Relaxed structures from a DFT study of these cases:
- tetrakis(tert-butoxo)hafnium adsorbed on a full inhibitor layer of acetylacetone (enol) (bound by Hacac + OH* → C5H7O2* + H2O; 3.3 per nm²) on amorphous HfO2 with 6.7 OH per nm²
- the reaction [C5H7O2]* + Hf(OtBu)4 → OtBu* + [C5H7O2]Hf(OtBu)3* (Hf(OtBu)4 = tetrakis(tert-butoxo)hafnium) at a full inhibitor layer of acetylacetone (enol) (bound by Hacac + OH* → C5H7O2* + H2O; 3.3 per nm²) on amorphous HfO2 with 6.7 OH per nm²
- the reaction O-H* + Hf(OtBu)4 → O-Hf(OtBu)3* + tBuOH (Hf(OtBu)4 = tetrakis(tert-butoxo)hafnium) at a full inhibitor layer of acetylacetone (enol) (bound by Hacac + OH* → C5H7O2* + H2O; 3.3 per nm²) on amorphous HfO2 with 6.7 OH per nm²
- tetrakis(tert-butoxo)hafnium adsorbed on a full inhibitor layer of acetylacetone (enol) (bound by Hacac + OH* → C5H7O2* + H2O; 3.3 per nm²), less one molecule per cell, on amorphous HfO2 with 6.7 OH per nm²
- the reaction [C5H7O2]* + Hf(OtBu)4 → OtBu* + [C5H7O2]Hf(OtBu)3* (Hf(OtBu)4 = tetrakis(tert-butoxo)hafnium) at a full inhibitor layer of acetylacetone (enol) (bound by Hacac + OH* → C5H7O2* + H2O; 3.3 per nm²), less one molecule per cell, on amorphous HfO2 with 6.7 OH per nm²
- the reaction O-H* + Hf(OtBu)4 → O-Hf(OtBu)3* + tBuOH (Hf(OtBu)4 = tetrakis(tert-butoxo)hafnium) at a full inhibitor layer of acetylacetone (enol) (bound by Hacac + OH* → C5H7O2* + H2O; 3.3 per nm²), less one molecule per cell, on amorphous HfO2 with 6.7 OH per nm²

They can include metastable forms and reference structures, such as a clean host or a free molecule. Learned potentials proposed many of the starting structures, and made any amorphous part.

A slab (C31H68Hf29O70), relaxed in r2SCAN+rVV10 with the first 49 atoms held:
198
Lattice="11.0452 0 0 -0.3012 10.8186 0 0 0 35" pbc="T T F"
H 3.936 6.808 6
O 4.147 7.473 6.655
H 0.503 1.544 7.021
H 2.618 3.776 7.005
O 1.034 0.885 7.479
O 1.971 3.436 7.627
H 6.892 8.544 7.691
O 1.544 9.102 7.869
O 9.528 8.735 8.066
Hf 3.057 7.979 8.209
H 4.377 10.627 8.22
O 2.018 6.307 8.3
O 4.565 9.685 8.311
O 6.901 8.257 8.61
Hf -0.088 9.996 8.559
O 10.165 4.413 8.75
Hf 2.333 1.742 8.914
O 4.261 1.958 8.916
Hf 1.026 4.792 8.981
H 6.879 6.044 8.958
O 9.872 0.572 9.287
O 6.962 5.309 9.578
O 7.571 2.533 9.751
Hf 8.725 8.243 9.782
O 1.72 0.124 9.932
Hf 5.617 9.168 10.042
O 1.548 3.061 10.13
Hf 8.717 4.309 10.109
O 3.958 7.954 10.117
Hf 5.618 2.347 10.356
O 9.403 6.454 10.389
O 10.53 9.066 10.431
O 5.564 0.263 10.567
Hf 8.797 1.012 10.78
O 7.66 9.826 10.836
O 0.983 5.385 10.872
O 5.046 4.194 10.951
O 6.887 7.56 10.973
O 9.74 2.813 11.216
Hf 6.206 5.764 11.69
O 1.466 8.172 11.661
Hf 0.733 10.249 11.7
Hf -0.152 6.857 11.828
Hf 0.517 3.438 11.92
O 7.726 4.499 11.956
O 4.279 2.079 12.061
O 6.846 1.814 12.203
Hf 3.387 7.977 12.179
O 5.192 9.052 12.168
O 9.979 0.166 12.232
O 1.01 1.502 12.353
O 4.159 6.147 12.374
O 10.287 5.053 12.6
O 2.809 10.181 12.6
Hf 5.162 0.315 12.675
Hf 4.008 3.96 12.75
O 9.399 8.107 12.762
Hf 7.349 8.676 12.77
O 2.03 4.16 13.167
O 6.788 6.851 13.471
Hf 7.389 3.207 13.628
O 5.756 4.361 13.584
O 6.62 10.414 13.579
O 0.445 9.875 13.709
Hf 10.694 1.055 13.944
O 0.409 6.903 13.911
O -0.088 3.144 14.192
O 8.814 1.807 14.28
O 3.048 8.104 14.312
O 4.372 0.343 14.597
O 3.755 2.989 14.585
Hf 10.345 5.164 14.565
O 8.348 4.76 14.743
Hf 10.11 8.586 14.694
Hf 2.247 10.153 14.705
O 7.956 8.666 14.834
O 1.479 1.16 15.003
Hf 1.83 3.181 15.05
Hf 7.868 0.218 15.199
O 6.482 1.936 15.226
O 9.591 10.521 15.305
Hf 7.522 6.64 15.399
Hf 1.898 6.974 15.531
O 9.596 6.813 15.639
H 4.878 7.147 15.583
O 1.045 5.017 15.709
O 0.954 8.66 15.912
Hf 4.618 1.85 16.037
O 5.579 6.771 16.131
O 3.175 0.049 16.69
H 6.099 3.881 16.707
O 5.14 3.811 16.84
O 2.684 2.722 16.9
O 3.182 6.502 16.936
O 7.044 10.523 17.01
O 7.302 5.329 17.178
H 7.197 9.571 17.171
O 7.716 7.897 17.334
H 0.797 0.818 17.473
H 2.848 3.506 17.451
H 9.503 3.647 17.518
H 0.465 9.898 17.599
C 2.672 0.01 17.902
O 5.285 1.147 17.941
Hf 4.792 5.72 17.865
C 0.891 10.796 18.049
C 8.23 5.223 18.084
H 7.969 3.111 18.191
C 8.764 3.848 18.306
C 8.339 7.636 18.4
H 1.466 8.245 18.65
H 8.627 9.727 18.706
C 4.914 0.295 18.793
O 3.18 4.629 18.829
C 8.721 6.322 18.755
H 1.329 2.741 18.94
H 1.572 6.499 18.918
H 5.816 9.464 19.041
C 3.237 10.808 18.967
H 0.888 0.068 19.09
H 0.049 7.349 19.193
H 9.262 3.74 19.27
C 1.129 7.426 19.289
C 8.678 8.801 19.278
O 5.848 4.41 19.361
O 5.07 6.922 19.425
H 6.879 0.125 19.625
H 9.39 6.165 19.589
C 5.639 10.4 19.588
C 3.092 3.648 19.669
H 9.664 8.691 19.722
H 3.308 7.826 19.798
C 1.704 3.127 19.891
H 2.895 10.499 19.945
H 7.271 2.287 20.079
C 5.503 3.454 20.102
H 7.958 8.852 20.098
H 1.041 3.939 20.195
C 4.167 3.054 20.294
H 1.675 2.33 20.633
H 5.282 10.104 20.571
C 1.545 7.662 20.729
O 2.999 7.842 20.72
C 6.604 2.734 20.817
H 1.192 9.806 20.773
H 3.971 2.226 20.959
H 1.794 5.6 21.265
C 0.934 8.914 21.34
H 7.181 3.467 21.381
H -0.151 8.832 21.377
H 6.242 1.956 21.485
H 0.155 6.24 21.539
Hf 5.077 6.916 21.464
H 9.205 7.388 21.461
C 1.222 6.463 21.592
H 9.051 4.891 21.731
H 4.618 0.351 21.866
O 6.853 6.282 21.988
O 4.027 5.588 22.432
O 5.151 8.604 22.439
H 1.287 9.036 22.365
H 2.533 3.413 22.508
C 8.822 7.548 22.466
H 8.23 8.464 22.469
H 3.031 10.151 22.517
H 6.733 10.677 22.521
H 1.484 6.659 22.633
C 8.773 5.076 22.771
C 3.951 10.678 22.765
H 4.921 3.017 22.929
C 7.955 6.363 22.872
H 8.198 4.221 23.133
H 9.667 7.67 23.147
C 4.982 9.695 23.325
C 2.535 3.971 23.443
H 9.685 5.148 23.368
H 4.027 0.635 23.501
H 1.659 4.618 23.467
C 6.326 10.402 23.497
H 5.944 4.301 23.571
C 3.834 4.767 23.576
C 4.996 3.783 23.7
H 7.045 9.751 23.997
H 6.514 0.493 24.092
H 2.454 3.26 24.269
C 7.482 6.568 24.311
H 6.855 7.457 24.364
H 3.513 8.686 24.543
H 4.986 3.29 24.676
H 6.907 5.713 24.666
H 2.938 6.374 24.703
C 4.475 9.186 24.672
C 3.756 5.659 24.811
H 4.683 6.217 24.94
H 8.336 6.704 24.979
H 5.174 8.476 25.112
H 4.344 10.016 25.37
H 3.578 5.065 25.71

A slab (C27H58Hf29O69), relaxed in r2SCAN+rVV10 with the first 49 atoms held:
183
Lattice="11.0452 0 0 -0.3012 10.8186 0 0 0 35" pbc="T T F"
H 3.936 6.808 6
O 4.147 7.473 6.655
H 0.503 1.544 7.021
H 2.618 3.776 7.005
O 1.034 0.885 7.479
O 1.971 3.436 7.627
H 6.892 8.544 7.691
O 1.544 9.102 7.869
O 9.528 8.735 8.066
Hf 3.057 7.979 8.209
H 4.377 10.627 8.22
O 2.018 6.307 8.3
O 4.565 9.685 8.311
O 6.901 8.257 8.61
Hf -0.088 9.996 8.559
O 10.165 4.413 8.75
Hf 2.333 1.742 8.914
O 4.261 1.958 8.916
Hf 1.026 4.792 8.981
H 6.879 6.044 8.958
O 9.872 0.572 9.287
O 6.962 5.309 9.578
O 7.571 2.533 9.751
Hf 8.725 8.243 9.782
O 1.72 0.124 9.932
Hf 5.617 9.168 10.042
O 1.548 3.061 10.13
Hf 8.717 4.309 10.109
O 3.958 7.954 10.117
Hf 5.618 2.347 10.356
O 9.403 6.454 10.389
O 10.53 9.066 10.431
O 5.564 0.263 10.567
Hf 8.797 1.012 10.78
O 7.66 9.826 10.836
O 0.983 5.385 10.872
O 5.046 4.194 10.951
O 6.887 7.56 10.973
O 9.74 2.813 11.216
Hf 6.206 5.764 11.69
O 1.466 8.172 11.661
Hf 0.733 10.249 11.7
Hf -0.152 6.857 11.828
Hf 0.517 3.438 11.92
O 7.726 4.499 11.956
O 4.279 2.079 12.061
O 6.846 1.814 12.203
Hf 3.387 7.977 12.179
O 5.192 9.052 12.168
O 9.975 0.168 12.233
O 1.01 1.501 12.354
O 4.161 6.146 12.379
O 10.285 5.048 12.599
O 2.811 10.184 12.601
Hf 5.155 0.312 12.678
Hf 4.011 3.959 12.754
O 9.396 8.113 12.756
Hf 7.347 8.679 12.773
O 2.033 4.147 13.165
O 6.804 6.846 13.467
Hf 7.39 3.206 13.628
O 5.761 4.361 13.587
O 6.606 10.41 13.596
O 0.442 9.879 13.701
Hf 10.694 1.054 13.943
O 0.413 6.897 13.893
O -0.084 3.139 14.195
O 8.811 1.805 14.287
O 3.05 8.111 14.299
O 4.356 0.352 14.611
O 3.765 3.012 14.606
Hf 10.355 5.159 14.563
Hf 10.107 8.588 14.685
Hf 2.235 10.15 14.711
O 8.358 4.75 14.754
O 7.954 8.663 14.84
O 1.484 1.151 15.012
Hf 1.832 3.172 15.053
Hf 7.871 0.218 15.212
O 6.476 1.943 15.245
O 9.592 10.52 15.295
Hf 7.533 6.631 15.397
Hf 1.891 6.988 15.511
H 4.896 7.214 15.535
O 9.609 6.808 15.612
O 1.068 5.017 15.702
O 0.94 8.667 15.881
Hf 4.615 1.839 16.049
O 5.574 6.791 16.076
O 2.863 10.802 16.73
H 6.032 3.914 16.764
O 2.673 2.677 16.91
O 5.079 3.823 16.933
O 3.183 6.631 16.921
O 7.158 10.516 17.046
O 7.209 5.313 17.163
H 7.34 9.58 17.246
H 8.971 3.248 17.392
H 2.895 3.483 17.394
O 7.857 7.844 17.364
H 0.714 0.022 17.57
Hf 4.758 5.797 17.815
O 5.318 1.13 17.908
C 8.169 5.089 18.023
C 2.489 10.596 17.962
H 0.851 9.23 18.083
C 8.47 3.652 18.281
C 1.058 10.287 18.255
H 7.542 3.087 18.387
C 8.527 7.477 18.365
C 8.848 6.12 18.628
C 5.046 0.24 18.767
O 3.033 4.846 18.782
H 9.004 9.507 18.844
H 1.196 2.552 19.048
C 3.422 10.613 18.975
H 9.11 3.505 19.15
H 6.044 9.483 19.112
O 5.377 7.053 19.199
C 8.978 8.532 19.33
H 0.824 10.539 19.289
H 0.728 4.229 19.374
H 9.551 5.896 19.417
H 7.045 0.245 19.521
C 2.816 3.824 19.516
O 5.565 4.57 19.647
C 5.84 10.463 19.56
C 1.382 3.418 19.691
H 9.953 8.286 19.752
H 3.163 10.166 19.926
C 3.819 3.063 20.113
C 5.135 3.492 20.201
H 8.268 8.58 20.165
H 7.001 2.512 20.499
H 3.533 2.161 20.636
H 5.52 10.244 20.573
H 1.164 3.13 20.72
C 6.095 2.741 21.062
Hf 5.834 6.535 21.068
H 9.903 4.487 21.156
H 1.941 5.585 21.296
H 5.661 1.826 21.46
O 7.528 5.637 21.51
H 9.943 6.848 21.755
H 7.154 10.721 21.765
H 6.397 3.394 21.883
H 8.815 3.346 21.965
O 6.125 8.236 21.991
C 9.399 4.258 22.096
O 4.406 5.784 22.136
H 2.106 7.148 22.102
H 4.598 10.462 22.171
C 2.041 6.07 22.268
H 2.993 3.505 22.407
C 8.501 5.424 22.512
C 9.346 6.688 22.656
H 8.27 9.684 22.658
C 7.313 10.207 22.71
H 8.695 7.551 22.788
H 10.165 4.072 22.853
H 1.146 5.863 22.856
C 3.294 5.573 22.983
C 6.185 9.217 23.014
C 4.84 9.945 23.1
C 3.181 4.084 23.308
H 4.039 9.232 23.3
H 7.681 0.139 23.502
H 10.025 6.623 23.51
H 7.232 4.163 23.735
H 4.112 3.731 23.757
C 7.804 5.088 23.832
H 4.853 10.684 23.904
H 2.368 3.91 24.017
H 7.114 5.885 24.109
H 3.595 7.406 24.092
C 3.49 6.34 24.287
H 7.458 8.098 24.371
C 6.471 8.559 24.365
H 8.528 4.958 24.641
H 5.728 7.795 24.585
H 4.387 5.986 24.8
H 2.635 6.194 24.95
H 6.445 9.306 25.162

A slab (C15H32Hf28O66), relaxed in r2SCAN+rVV10 with the first 49 atoms held:
141
Lattice="11.0452 0 0 -0.3012 10.8186 0 0 0 30" pbc="T T F"
H 3.936 6.808 6
O 4.147 7.473 6.655
H 0.503 1.544 7.021
H 2.618 3.776 7.005
O 1.034 0.885 7.479
O 1.971 3.436 7.627
H 6.892 8.544 7.691
O 1.544 9.102 7.87
O 9.528 8.735 8.066
Hf 3.057 7.979 8.209
H 4.377 10.627 8.22
O 2.018 6.307 8.3
O 4.565 9.685 8.312
O 6.901 8.257 8.61
Hf -0.088 9.996 8.559
O 10.165 4.413 8.75
Hf 2.333 1.742 8.914
O 4.261 1.958 8.916
Hf 1.026 4.792 8.981
H 6.879 6.044 8.958
O 9.872 0.572 9.287
O 6.962 5.309 9.578
O 7.571 2.533 9.751
Hf 8.725 8.243 9.782
O 1.72 0.124 9.932
Hf 5.617 9.168 10.042
O 1.548 3.061 10.13
Hf 8.717 4.309 10.109
O 3.958 7.954 10.117
Hf 5.618 2.347 10.356
O 9.403 6.454 10.389
O 10.53 9.066 10.431
O 5.564 0.263 10.567
Hf 8.797 1.012 10.78
O 7.66 9.826 10.836
O 0.983 5.385 10.872
O 5.046 4.194 10.951
O 6.887 7.56 10.973
O 9.74 2.813 11.216
Hf 6.206 5.764 11.69
O 1.466 8.172 11.661
Hf 0.733 10.249 11.7
Hf -0.152 6.857 11.828
Hf 0.517 3.438 11.92
O 7.726 4.499 11.956
O 4.279 2.079 12.061
O 6.846 1.814 12.203
Hf 3.387 7.977 12.179
O 5.192 9.052 12.168
O 9.979 0.184 12.256
O 1.019 1.499 12.358
O 4.182 6.152 12.375
O 10.281 5.047 12.582
O 2.806 10.199 12.616
Hf 5.158 0.306 12.691
Hf 4.032 3.958 12.781
O 9.41 8.116 12.774
Hf 7.352 8.691 12.773
O 2.043 4.133 13.151
O 6.795 6.872 13.49
Hf 7.401 3.174 13.604
O 5.772 4.341 13.598
O 6.63 10.431 13.575
O 0.447 9.915 13.711
O 0.396 6.864 13.9
Hf 10.757 1.081 13.977
O -0.058 3.16 14.168
O 8.837 1.77 14.314
O 2.995 8.107 14.265
O 3.785 2.819 14.565
Hf 10.239 5.14 14.56
O 4.411 0.166 14.689
O 8.278 4.759 14.725
Hf 10.12 8.607 14.703
Hf 2.221 10.104 14.733
O 7.96 8.732 14.848
H 5.046 6.336 15.04
O 1.527 1.244 15.088
O 6.467 1.871 15.084
Hf 1.867 3.357 15.051
Hf 7.938 0.161 15.221
O 3.198 5.266 15.309
Hf 7.509 6.645 15.447
Hf 1.845 6.85 15.372
O 9.655 10.527 15.369
O 9.565 6.834 15.603
O 0.759 4.984 15.838
O 0.962 8.657 15.843
Hf 4.707 1.768 15.944
O 5.468 6.355 15.916
H 6.421 3.917 16.815
O 3.124 0.069 16.85
O 3.002 3.12 16.921
O 5.485 3.651 16.889
O 7.418 0.1 17.105
Hf 4.118 5.148 17.066
O 7.657 5.178 17.138
H 0.5 0.197 17.322
O 2.736 6.825 17.279
O 7.596 7.822 17.272
H 6.808 0.583 17.672
H 2.646 2.933 17.799
H 0.763 9.479 17.873
C 2.514 0.208 17.97
H 2.592 7.404 18.029
O 5.18 1.279 18.054
C 0.811 10.547 18.1
H 9.075 3.285 18.345
C 8.235 5.237 18.268
C 8.296 7.676 18.316
H 9.463 9.426 18.349
O 5.187 6.294 18.58
C 8.665 6.43 18.847
H 7.466 3.408 19.024
C 8.43 3.92 18.96
O 3.161 4.596 18.974
C 8.735 8.935 18.999
C 3.129 0.8 19.086
C 4.46 1.223 19.098
H 7.902 9.634 19.065
H 0.403 10.759 19.086
H 5.66 8.758 19.202
C 4.744 6.895 19.602
H 9.211 6.398 19.78
H 2.567 0.838 20.008
H 8.86 4.025 19.954
C 2.91 5.314 19.997
H 9.185 8.749 19.974
C 5.515 8.094 20.058
H 5.304 2.735 20.309
H 0.874 4.811 20.286
C 3.598 6.485 20.311
C 5.109 1.66 20.377
H 6.51 7.775 20.377
H 6.076 1.164 20.48
C 1.797 4.821 20.873
H 5.021 8.622 20.872
H 1.999 3.788 21.164
H 3.308 7.038 21.194
H 4.493 1.461 21.252
H 1.656 5.433 21.761

A slab (C31H68Hf29O70), relaxed in r2SCAN+rVV10 with the first 49 atoms held:
198
Lattice="11.0452 0 0 -0.3012 10.8186 0 0 0 35" pbc="T T F"
H 3.936 6.808 6
O 4.147 7.473 6.655
H 0.503 1.544 7.021
H 2.618 3.776 7.005
O 1.034 0.885 7.479
O 1.971 3.436 7.627
H 6.892 8.544 7.691
O 1.544 9.102 7.869
O 9.528 8.735 8.066
Hf 3.057 7.979 8.209
H 4.377 10.627 8.22
O 2.018 6.307 8.3
O 4.565 9.685 8.311
O 6.901 8.257 8.61
Hf -0.088 9.996 8.559
O 10.165 4.413 8.75
Hf 2.333 1.742 8.914
O 4.261 1.958 8.916
Hf 1.026 4.792 8.981
H 6.879 6.044 8.958
O 9.872 0.572 9.287
O 6.962 5.309 9.578
O 7.571 2.533 9.751
Hf 8.725 8.243 9.782
O 1.72 0.124 9.932
Hf 5.617 9.168 10.042
O 1.548 3.061 10.13
Hf 8.717 4.309 10.109
O 3.958 7.954 10.117
Hf 5.618 2.347 10.356
O 9.403 6.454 10.389
O 10.53 9.066 10.431
O 5.564 0.263 10.567
Hf 8.797 1.012 10.78
O 7.66 9.826 10.836
O 0.983 5.385 10.872
O 5.046 4.194 10.951
O 6.887 7.56 10.973
O 9.74 2.813 11.216
Hf 6.206 5.764 11.69
O 1.466 8.172 11.661
Hf 0.733 10.249 11.7
Hf -0.152 6.857 11.828
Hf 0.517 3.438 11.92
O 7.726 4.499 11.956
O 4.279 2.079 12.061
O 6.846 1.814 12.203
Hf 3.387 7.977 12.179
O 5.192 9.052 12.168
O 9.985 0.185 12.251
O 1.025 1.502 12.357
O 4.179 6.152 12.374
O 10.279 5.044 12.577
O 2.806 10.201 12.617
Hf 5.154 0.304 12.69
Hf 4.023 3.96 12.773
O 9.401 8.117 12.774
Hf 7.346 8.691 12.781
O 2.037 4.158 13.161
O 6.79 6.869 13.493
Hf 7.394 3.172 13.606
O 5.767 4.341 13.597
O 6.624 10.433 13.586
O 0.446 9.908 13.707
O 0.389 6.865 13.893
Hf 10.764 1.08 13.972
O -0.052 3.157 14.174
O 8.839 1.768 14.303
O 2.998 8.109 14.261
O 3.775 2.834 14.549
Hf 10.24 5.138 14.555
O 4.408 0.181 14.688
O 8.277 4.752 14.719
Hf 10.116 8.599 14.702
Hf 2.215 10.115 14.732
O 7.949 8.726 14.866
O 1.533 1.228 15.08
O 6.479 1.883 15.122
Hf 1.869 3.365 15.066
H 5.023 6.299 15.125
Hf 7.955 0.17 15.224
O 3.184 5.255 15.39
Hf 7.499 6.615 15.44
Hf 1.852 6.849 15.358
O 9.66 10.525 15.358
O 9.556 6.823 15.59
O 0.745 4.99 15.847
O 0.947 8.656 15.842
Hf 4.692 1.796 15.94
O 5.478 6.359 15.983
O 3.147 0.066 16.857
O 2.976 3.033 16.906
O 5.421 3.669 16.949
H 6.352 3.95 16.857
O 7.643 5.116 17.133
H 4.703 8.316 17.112
O 7.562 0.133 17.158
Hf 4.041 5.167 17.195
O 2.774 6.958 17.222
O 7.681 7.737 17.309
H 0.544 0.234 17.41
H 6.925 0.669 17.645
H 2.648 2.955 17.811
H 2.593 7.588 17.916
H 0.824 9.496 17.877
C 2.575 0.208 17.993
O 5.253 1.22 17.987
H 5.854 9.349 17.981
C 5.018 8.653 18.092
H 9.785 9.183 18.134
C 8.276 5.129 18.233
C 0.876 10.553 18.152
H 9.018 3.133 18.324
C 8.488 7.551 18.273
H 4.208 9.209 18.581
O 5.198 6.323 18.717
H 0.44 4.305 18.845
C 8.831 6.291 18.775
C 8.398 3.804 18.927
O 3.033 4.689 18.876
C 9.075 8.791 18.868
H 7.407 3.347 18.979
C 5.422 7.522 18.978
H 8.314 9.566 18.961
C 3.233 0.784 19.093
C 4.561 1.217 19.051
H 1.14 6.664 19.172
H 0.494 10.722 19.157
H 9.453 6.222 19.658
H 1.217 2.994 19.761
C 0.935 4.051 19.786
H 9.599 8.61 19.807
H 8.827 3.893 19.925
H 2.7 0.841 20.033
C 2.182 4.925 19.955
C 1.748 6.395 20.037
H 5.376 2.819 20.138
H 2.627 7.045 20.087
C 6.106 7.924 20.183
H 6.365 8.974 20.223
C 5.24 1.74 20.272
H 6.235 1.296 20.364
H 0.225 4.197 20.606
H 1.15 6.565 20.939
H 4.67 1.578 21.181
H 3.234 3.509 21.21
C 2.926 4.554 21.242
C 6.561 7.171 21.218
H 3.825 5.176 21.312
O 6.309 5.881 21.397
H 2.305 4.712 22.13
H 7.564 8.874 22.081
H 8.426 7.327 22.219
C 7.442 7.806 22.255
H 10.083 5.328 22.534
H 3.31 7.391 22.707
H 9.847 3.589 22.766
H 5.656 0.513 22.85
H 3.337 1.565 22.902
H 4.65 8.474 23.11
O 5.464 3.162 23.188
Hf 6.162 4.965 23.181
C 10.142 4.516 23.262
H 7.05 7.658 23.268
C 3.762 7.98 23.508
H 0.136 4.417 23.585
H 3.05 8.75 23.815
C 5.835 0.89 23.857
C 3.542 1.927 23.91
H 6.903 1.094 23.964
O 7.9 4.924 23.959
C 5.035 2.164 24.113
H 2.993 2.86 24.055
O 5.043 6.097 24.229
C 9.224 4.795 24.448
H 2.43 5.777 24.412
H 9.58 6.927 24.428
H 5.555 0.112 24.572
H 3.171 1.188 24.624
C 4.127 7.08 24.685
H 8.925 2.717 24.948
C 9.601 6.1 25.139
C 2.889 6.361 25.212
C 9.256 3.635 25.437
H 5.707 8.364 25.406
C 5.296 2.67 25.532
H 10.604 6.036 25.566
H 2.154 7.079 25.582
H 6.363 2.862 25.673
H 4.746 3.598 25.709
H 10.268 3.478 25.817
C 4.807 7.88 25.791
H 8.891 6.315 25.941
H 3.158 5.688 26.029
H 4.138 8.651 26.177
H 4.98 1.937 26.277
H 8.595 3.84 26.282
H 5.094 7.223 26.615

A slab (C31H68Hf29O70), relaxed in r2SCAN+rVV10 with the first 49 atoms held:
198
Lattice="11.0452 0 0 -0.3012 10.8186 0 0 0 35" pbc="T T F"
H 3.936 6.808 6
O 4.147 7.473 6.655
H 0.503 1.544 7.021
H 2.618 3.776 7.005
O 1.034 0.885 7.479
O 1.971 3.436 7.627
H 6.892 8.544 7.691
O 1.544 9.102 7.869
O 9.528 8.735 8.066
Hf 3.057 7.979 8.209
H 4.377 10.627 8.22
O 2.018 6.307 8.3
O 4.565 9.685 8.311
O 6.901 8.257 8.61
Hf -0.088 9.996 8.559
O 10.165 4.413 8.75
Hf 2.333 1.742 8.914
O 4.261 1.958 8.916
Hf 1.026 4.792 8.981
H 6.879 6.044 8.958
O 9.872 0.572 9.287
O 6.962 5.309 9.578
O 7.571 2.533 9.751
Hf 8.725 8.243 9.782
O 1.72 0.124 9.932
Hf 5.617 9.168 10.042
O 1.548 3.061 10.13
Hf 8.717 4.309 10.109
O 3.958 7.954 10.117
Hf 5.618 2.347 10.356
O 9.403 6.454 10.389
O 10.53 9.066 10.431
O 5.564 0.263 10.567
Hf 8.797 1.012 10.78
O 7.66 9.826 10.836
O 0.983 5.385 10.872
O 5.046 4.194 10.951
O 6.887 7.56 10.973
O 9.74 2.813 11.216
Hf 6.206 5.764 11.69
O 1.466 8.172 11.661
Hf 0.733 10.249 11.7
Hf -0.152 6.857 11.828
Hf 0.517 3.438 11.92
O 7.726 4.499 11.956
O 4.279 2.079 12.061
O 6.846 1.814 12.203
Hf 3.387 7.977 12.179
O 5.192 9.052 12.168
O 9.984 0.184 12.25
O 1.023 1.501 12.354
O 4.179 6.152 12.375
O 10.278 5.045 12.577
O 2.806 10.202 12.617
Hf 5.156 0.305 12.691
Hf 4.023 3.959 12.774
O 9.404 8.118 12.773
Hf 7.348 8.691 12.779
O 2.037 4.155 13.16
O 6.798 6.867 13.492
Hf 7.39 3.172 13.609
O 5.765 4.343 13.598
O 6.627 10.433 13.584
O 0.446 9.91 13.706
O 0.391 6.866 13.893
Hf 10.763 1.081 13.97
O -0.054 3.157 14.171
O 8.838 1.771 14.301
O 3.001 8.11 14.264
O 3.776 2.831 14.551
Hf 10.239 5.136 14.555
O 4.412 0.179 14.685
O 8.276 4.75 14.73
Hf 10.119 8.602 14.699
Hf 2.218 10.12 14.728
O 7.952 8.729 14.86
O 1.53 1.232 15.071
O 6.476 1.879 15.123
Hf 1.867 3.365 15.067
H 5.05 6.232 15.094
Hf 7.954 0.175 15.22
O 3.186 5.254 15.385
Hf 7.508 6.62 15.441
Hf 1.851 6.847 15.358
O 9.659 10.528 15.357
O 9.563 6.826 15.591
O 0.745 4.988 15.842
O 0.954 8.66 15.841
Hf 4.683 1.795 15.948
O 5.488 6.326 15.959
O 3.154 0.11 16.84
H 6.363 3.933 16.848
O 2.977 3.034 16.907
O 5.431 3.659 16.939
H 4.684 8.27 16.912
O 7.561 0.145 17.158
O 7.652 5.136 17.163
Hf 4.056 5.163 17.186
O 2.739 6.918 17.242
O 7.68 7.767 17.293
H 0.559 0.341 17.383
H 6.929 0.695 17.636
H 5.799 9.379 17.746
H 2.674 2.994 17.824
H 0.782 9.568 17.799
H 2.559 7.548 17.938
C 4.974 8.672 17.875
C 2.58 0.224 17.983
O 5.263 1.24 18.015
H 9.747 9.257 18.086
C 0.865 10.613 18.112
C 8.237 5.18 18.286
C 8.48 7.6 18.267
H 4.143 9.236 18.314
H 8.706 3.099 18.449
O 5.192 6.393 18.672
C 8.8 6.351 18.805
C 5.384 7.615 18.844
C 9.07 8.848 18.841
O 3.093 4.641 18.885
H 0.484 4.419 19.034
H 8.3 9.61 18.963
C 3.267 0.683 19.113
C 4.621 1.035 19.086
C 8.272 3.895 19.061
H 0.48 10.759 19.119
H 7.24 3.602 19.275
H 1.344 6.708 19.39
H 9.4 6.298 19.705
H 9.626 8.673 19.763
H 1.238 3.034 19.853
C 1.028 4.105 19.929
H 8.829 3.989 19.994
C 2.34 4.892 20.032
C 6.02 8.135 20.029
H 6.198 9.202 20.006
H 2.762 0.635 20.069
H 6.432 0.894 20.187
C 2.016 6.384 20.187
H 2.936 6.974 20.158
C 5.392 1.176 20.362
H 5.39 2.222 20.685
H 0.391 4.269 20.804
H 3.373 3.355 21.147
H 1.519 6.573 21.142
C 6.528 7.485 21.108
H 4.964 0.567 21.157
C 3.148 4.419 21.245
H 4.094 4.969 21.273
O 6.396 6.19 21.35
H 7.363 9.314 21.893
H 8.359 7.863 22.118
C 7.336 8.249 22.117
H 2.605 4.577 22.183
H 10.397 6.069 22.169
H 6.565 0.829 22.674
H 9.91 3.609 22.664
H 3.463 7.142 22.786
H 4.146 1.666 22.958
O 6.126 3.399 23.108
Hf 6.581 5.275 23.123
H 6.939 8.114 23.131
C 10.579 6.226 23.235
H 4.537 8.487 23.195
H 0.6 6.081 23.425
H 10.321 7.257 23.485
C 3.775 7.811 23.59
C 6.775 1.169 23.687
H 7.826 1.461 23.738
C 10.114 3.812 23.718
O 8.38 5.459 23.739
H 0.128 3.626 23.905
H 2.914 8.409 23.897
C 4.407 1.975 23.969
C 5.882 2.351 24.048
C 9.747 5.252 24.061
H 3.787 2.836 24.231
H 9.528 3.118 24.324
O 5.409 6.215 24.304
H 6.61 0.337 24.376
H 2.924 5.382 24.536
H 4.179 1.157 24.657
C 4.325 7.008 24.766
C 3.256 6.069 25.318
C 6.224 2.858 25.449
H 7.276 3.152 25.499
H 5.635 8.578 25.455
C 9.928 5.516 25.552
H 5.606 3.724 25.701
H 2.392 6.636 25.673
H -0.075 5.371 25.844
H 9.637 6.541 25.791
C 4.852 7.932 25.858
H 9.306 4.835 26.134
H 3.654 5.485 26.15
H 6.05 2.084 26.199
H 4.052 8.562 26.252
H 5.275 7.348 26.677
